Relaxed structures from a DFT study of cyclo[CCCHCHCH] adsorbed on Ru/Si-terminated CsCl-type RuSi(110)

They can include metastable forms and reference structures, such as a clean host or a free molecule. Learned potentials proposed many of the starting structures, and made any amorphous part.

A slab (C5H3Ru32Si32), relaxed in rev-vdW-DF2 with the first 32 atoms held:
72
Lattice="10.1525 0 0 -3.3842 9.5719 0 0 0 25" pbc="T T F"
Ru 0.846 1.196 6
Si 3.384 1.196 6
Ru 5.922 1.196 6
Si 8.46 1.196 6
Si 0 3.59 6
Ru 2.538 3.59 6
Si 5.076 3.59 6
Ru 7.614 3.59 6
Ru -0.846 5.982 6
Si 1.692 5.982 6
Ru 4.23 5.982 6
Si 6.768 5.982 6
Si -1.692 8.375 6
Ru 0.846 8.375 6
Si 3.384 8.375 6
Ru 5.922 8.375 6
Si 0 0 8.072
Ru 2.538 0 8.072
Si 5.076 0 8.072
Ru 7.614 0 8.072
Ru -0.846 2.393 8.072
Si 1.692 2.393 8.072
Ru 4.23 2.393 8.072
Si 6.768 2.393 8.072
Si -1.692 4.786 8.072
Ru 0.846 4.786 8.072
Si 3.384 4.786 8.072
Ru 5.922 4.786 8.072
Ru -2.538 7.179 8.072
Si 0 7.179 8.072
Ru 2.538 7.179 8.072
Si 5.076 7.179 8.072
Ru 0.836 1.191 10.093
Ru 5.932 1.202 10.093
Ru 2.526 3.589 10.1
Ru 7.615 3.589 10.09
Ru -0.824 5.972 10.109
Ru 4.208 5.993 10.11
Ru 0.857 8.375 10.101
Ru 5.921 8.376 10.09
Si 3.384 1.197 10.172
Si 8.46 1.196 10.181
Si -0.023 3.558 10.164
Si 5.075 3.591 10.178
Si 1.693 5.981 10.152
Si 6.768 5.982 10.174
Si -1.693 8.374 10.177
Si 3.405 8.406 10.165
Ru 2.54 0.015 12.122
Ru 7.628 0.001 12.126
Ru 4.228 2.38 12.123
Ru 9.293 2.391 12.126
Ru 0.888 4.781 12.119
Ru 5.919 4.8 12.125
Ru 2.494 7.183 12.119
Ru 7.618 7.165 12.124
Si 1.689 2.397 12.259
Si 6.751 2.399 12.261
Si -1.691 4.788 12.262
Si 5.075 7.177 12.261
Si -3.368 9.566 12.261
Si 1.695 9.569 12.26
Si 3.471 4.736 12.378
Si -0.086 7.23 12.365
C 2.426 5.81 13.748
C 0.96 6.159 13.741
C 2.802 5.708 15.118
C 0.571 6.272 15.107
H -0.419 6.576 15.444
H 3.789 5.409 15.468
C 1.683 5.994 15.918
H 1.679 5.998 17.007

A slab (C5H3Ru32Si32), relaxed in rev-vdW-DF2 with the first 32 atoms held:
72
Lattice="10.1525 0 0 -3.3842 9.5719 0 0 0 25" pbc="T T F"
Ru 0.846 1.196 6
Si 3.384 1.196 6
Ru 5.922 1.196 6
Si 8.46 1.196 6
Si 0 3.59 6
Ru 2.538 3.59 6
Si 5.076 3.59 6
Ru 7.614 3.59 6
Ru -0.846 5.982 6
Si 1.692 5.982 6
Ru 4.23 5.982 6
Si 6.768 5.982 6
Si -1.692 8.375 6
Ru 0.846 8.375 6
Si 3.384 8.375 6
Ru 5.922 8.375 6
Si 0 0 8.072
Ru 2.538 0 8.072
Si 5.076 0 8.072
Ru 7.614 0 8.072
Ru -0.846 2.393 8.072
Si 1.692 2.393 8.072
Ru 4.23 2.393 8.072
Si 6.768 2.393 8.072
Si -1.692 4.786 8.072
Ru 0.846 4.786 8.072
Si 3.384 4.786 8.072
Ru 5.922 4.786 8.072
Ru -2.538 7.179 8.072
Si 0 7.179 8.072
Ru 2.538 7.179 8.072
Si 5.076 7.179 8.072
Ru 0.846 1.196 10.088
Ru 5.923 1.197 10.092
Ru 2.544 3.586 10.084
Ru 7.614 3.585 10.084
Ru -0.846 5.983 10.068
Ru 4.229 5.982 10.15
Ru 0.847 8.381 10.084
Ru 5.915 8.377 10.084
Si 3.383 1.2 10.173
Si 8.462 1.193 10.173
Si -0.006 3.575 10.167
Si 5.095 3.59 10.208
Si 1.685 5.988 10.185
Si 6.775 5.978 10.186
Si -1.686 8.39 10.168
Si 3.365 8.375 10.209
Ru 2.546 0.019 12.123
Ru 7.632 0.023 12.128
Ru 4.213 2.371 12.127
Ru 9.299 2.374 12.123
Ru 0.801 4.758 12.088
Ru -2.494 7.209 12.089
Ru 5.997 4.807 12.159
Ru 2.463 7.157 12.16
Si 0.032 0.024 12.298
Si 1.661 2.37 12.299
Si 6.756 2.438 12.263
Si 3.324 4.668 12.266
Si 8.459 4.785 12.254
Si 0.001 7.181 12.254
Si 5.136 7.299 12.269
Si 1.705 9.528 12.262
C 3.488 5.898 13.72
C 4.974 6.067 13.721
C 3.088 5.842 15.075
C 5.374 6.113 15.077
H 2.065 5.712 15.428
H 6.396 6.243 15.431
C 4.231 5.975 15.885
H 4.231 5.971 16.975

A slab (C5H3Ru32Si32), relaxed in rev-vdW-DF2 with the first 32 atoms held:
72
Lattice="10.1525 0 0 -3.3842 9.5719 0 0 0 25" pbc="T T F"
Ru 0.846 1.196 6
Si 3.384 1.196 6
Ru 5.922 1.196 6
Si 8.46 1.196 6
Si 0 3.59 6
Ru 2.538 3.59 6
Si 5.076 3.59 6
Ru 7.614 3.59 6
Ru -0.846 5.982 6
Si 1.692 5.982 6
Ru 4.23 5.982 6
Si 6.768 5.982 6
Si -1.692 8.375 6
Ru 0.846 8.375 6
Si 3.384 8.375 6
Ru 5.922 8.375 6
Si 0 0 8.072
Ru 2.538 0 8.072
Si 5.076 0 8.072
Ru 7.614 0 8.072
Ru -0.846 2.393 8.072
Si 1.692 2.393 8.072
Ru 4.23 2.393 8.072
Si 6.768 2.393 8.072
Si -1.692 4.786 8.072
Ru 0.846 4.786 8.072
Si 3.384 4.786 8.072
Ru 5.922 4.786 8.072
Ru -2.538 7.179 8.072
Si 0 7.179 8.072
Ru 2.538 7.179 8.072
Si 5.076 7.179 8.072
Ru 0.864 1.173 10.076
Ru 5.915 1.173 10.053
Ru 2.559 3.563 10.069
Ru -0.887 5.977 10.137
Si 1.704 6.006 10.143
Ru 4.202 6.001 10.053
Ru 0.826 8.353 10.091
Ru 5.914 8.386 10.099
Si 3.385 1.177 10.171
Si 8.454 1.21 10.181
Si 0.038 3.562 10.153
Si 5.073 3.575 10.16
Ru 7.594 3.591 10.197
Si 6.736 6.001 10.231
Si -1.707 8.362 10.206
Si 3.38 8.392 10.177
Ru 7.594 0.07 12.139
Ru -0.737 2.33 12.117
Ru 4.265 2.347 12.099
Ru 0.962 4.814 12.079
Ru 5.734 4.831 12.117
Ru 2.54 7.207 12.124
Ru -0.829 9.544 12.135
Si -1.387 4.71 12.2
Si 5.022 7.249 12.239
Ru 7.511 7.217 12.201
Si 5.098 0.008 12.251
Si 1.752 2.405 12.258
Si 3.376 4.788 12.255
Si -0.005 7.177 12.278
Si -3.368 9.526 12.299
Si 6.813 2.476 12.497
C 7.652 4.997 13.625
C 6.733 3.866 13.831
C 7.588 5.831 14.79
H -1.901 6.665 15.01
C 6.109 4.094 15.096
H 5.377 3.435 15.561
C 6.623 5.278 15.656
H 6.326 5.699 16.615

A slab (C5H3Ru32Si32), relaxed in rev-vdW-DF2 with the first 32 atoms held:
72
Lattice="10.1525 0 0 -3.3842 9.5719 0 0 0 25" pbc="T T F"
Ru 0.846 1.196 6
Si 3.384 1.196 6
Ru 5.922 1.196 6
Si 8.46 1.196 6
Si 0 3.59 6
Ru 2.538 3.59 6
Si 5.076 3.59 6
Ru 7.614 3.59 6
Ru -0.846 5.982 6
Si 1.692 5.982 6
Ru 4.23 5.982 6
Si 6.768 5.982 6
Si -1.692 8.375 6
Ru 0.846 8.375 6
Si 3.384 8.375 6
Ru 5.922 8.375 6
Si 0 0 8.072
Ru 2.538 0 8.072
Si 5.076 0 8.072
Ru 7.614 0 8.072
Ru -0.846 2.393 8.072
Si 1.692 2.393 8.072
Ru 4.23 2.393 8.072
Si 6.768 2.393 8.072
Si -1.692 4.786 8.072
Ru 0.846 4.786 8.072
Si 3.384 4.786 8.072
Ru 5.922 4.786 8.072
Ru -2.538 7.179 8.072
Si 0 7.179 8.072
Ru 2.538 7.179 8.072
Si 5.076 7.179 8.072
Ru 0.817 1.207 10.068
Si 3.403 1.214 10.145
Ru 5.909 1.172 10.09
Ru 2.565 3.57 10.055
Ru 7.596 3.577 10.056
Ru 4.243 5.978 10.096
Ru 0.853 8.337 10.135
Ru 5.894 8.385 10.076
Si 8.443 1.191 10.171
Si -0.011 3.581 10.161
Si 5.093 3.59 10.176
Ru -0.838 5.963 10.2
Si 1.719 5.958 10.229
Si 6.781 5.982 10.18
Si -1.729 8.402 10.153
Si 3.376 8.358 10.204
Ru 7.58 0.006 12.135
Ru 2.526 0.114 12.081
Ru 4.255 2.403 12.124
Ru 9.256 2.407 12.097
Ru 0.952 4.626 12.12
Ru 5.988 4.789 12.138
Ru 7.517 7.261 12.116
Si 3.463 4.759 12.238
Ru 2.607 7.098 12.195
Si -0.169 7.436 12.202
Si -0.009 0.059 12.26
Si 1.698 2.385 12.254
Si 6.769 2.416 12.252
Si 5.028 7.179 12.298
Si 1.69 9.566 12.28
Si -1.645 4.85 12.476
C 0.453 6.466 13.628
C -0.321 5.229 13.822
C 1.238 6.679 14.81
H 1.814 7.575 15.037
C 0.071 4.718 15.097
H -0.327 3.814 15.558
C 1.011 5.591 15.675
H 1.485 5.45 16.645

A slab (C5H3Ru32Si32), relaxed in rev-vdW-DF2 with the first 32 atoms held:
72
Lattice="10.1525 0 0 -3.3842 9.5719 0 0 0 25" pbc="T T F"
Ru 0.846 1.196 6
Si 3.384 1.196 6
Ru 5.922 1.196 6
Si 8.46 1.196 6
Si 0 3.59 6
Ru 2.538 3.59 6
Si 5.076 3.59 6
Ru 7.614 3.59 6
Ru -0.846 5.982 6
Si 1.692 5.982 6
Ru 4.23 5.982 6
Si 6.768 5.982 6
Si -1.692 8.375 6
Ru 0.846 8.375 6
Si 3.384 8.375 6
Ru 5.922 8.375 6
Si 0 0 8.072
Ru 2.538 0 8.072
Si 5.076 0 8.072
Ru 7.614 0 8.072
Ru -0.846 2.393 8.072
Si 1.692 2.393 8.072
Ru 4.23 2.393 8.072
Si 6.768 2.393 8.072
Si -1.692 4.786 8.072
Ru 0.846 4.786 8.072
Si 3.384 4.786 8.072
Ru 5.922 4.786 8.072
Ru -2.538 7.179 8.072
Si 0 7.179 8.072
Ru 2.538 7.179 8.072
Si 5.076 7.179 8.072
Ru 5.914 1.204 10.098
Ru 2.546 3.557 10.149
Ru 7.596 3.599 10.086
Ru -0.873 5.985 10.069
Ru 4.228 5.974 10.084
Si -1.713 8.341 10.127
Ru 0.842 8.364 10.078
Ru 5.919 8.377 10.085
Ru 0.884 1.175 10.168
Si 3.393 1.184 10.213
Si 8.46 1.201 10.166
Si -0.02 3.608 10.171
Si 5.093 3.597 10.181
Si 1.695 5.993 10.154
Si 6.765 5.986 10.181
Si 3.397 8.373 10.177
Ru 7.643 0.024 12.119
Ru 9.247 2.411 12.113
Ru 5.91 4.81 12.129
Ru 0.816 4.886 12.096
Ru -2.533 7.227 12.112
Ru 2.559 7.16 12.119
Ru 4.251 2.305 12.203
Si -1.685 4.813 12.247
Si 3.393 4.791 12.229
Ru -0.679 9.492 12.213
Si 1.799 9.503 12.189
Si 0.024 0.027 12.28
Si 6.72 2.388 12.313
Si 1.497 2.576 12.344
Si 5.085 7.214 12.255
Si 0.016 7.202 12.366
C 3.348 1.004 13.839
C 2.649 2.276 13.797
C 2.654 2.801 15.129
C 3.841 0.831 15.169
H 4.489 0.024 15.511
H 2.141 3.706 15.453
C 3.362 1.9 15.948
H 3.557 2.042 17.01
